Relaxed surfaces of HgAs2 (P-3m1)

Miller indices refer to the conventional cell with roughly a = 3.6 Å, c = 7.9 Å. A slab's termination, or an adsorbate's site, needn't be the most stable one. Unless it was free, the lattice is the bulk crystal's, which may come from another functional.

A (0001) slab (4 As and 2 Hg atoms), relaxed in r2SCAN+D4 with the first 3 atoms held:
6
Lattice="3.5539 0 0 -1.7769 3.0778 0 0 0 26.0863" pbc="T T F"
Hg 0 0 11.51
As 0 2.052 14.576
As 1.777 1.026 15.951
As 0 2.052 7.06
As 1.777 1.026 8.432
Hg 0 0 18.869

A (0001) slab (8 As and 4 Hg atoms), relaxed in r2SCAN+D4:
12
Lattice="3.5539 0 0 0 6.1555 0 0 0 29.1521" pbc="T T F"
Hg 0 6.14 7.157
As 0 2.078 10.11
As 1.777 5.107 10.143
As 1.777 1.032 11.467
As 0 4.1 11.533
Hg 0 0.019 14.562
Hg 1.777 3.058 14.59
As 1.777 5.133 17.619
As 0 2.046 17.685
As 1.777 1 19.042
As 0 4.127 19.009
Hg 1.777 3.093 21.995
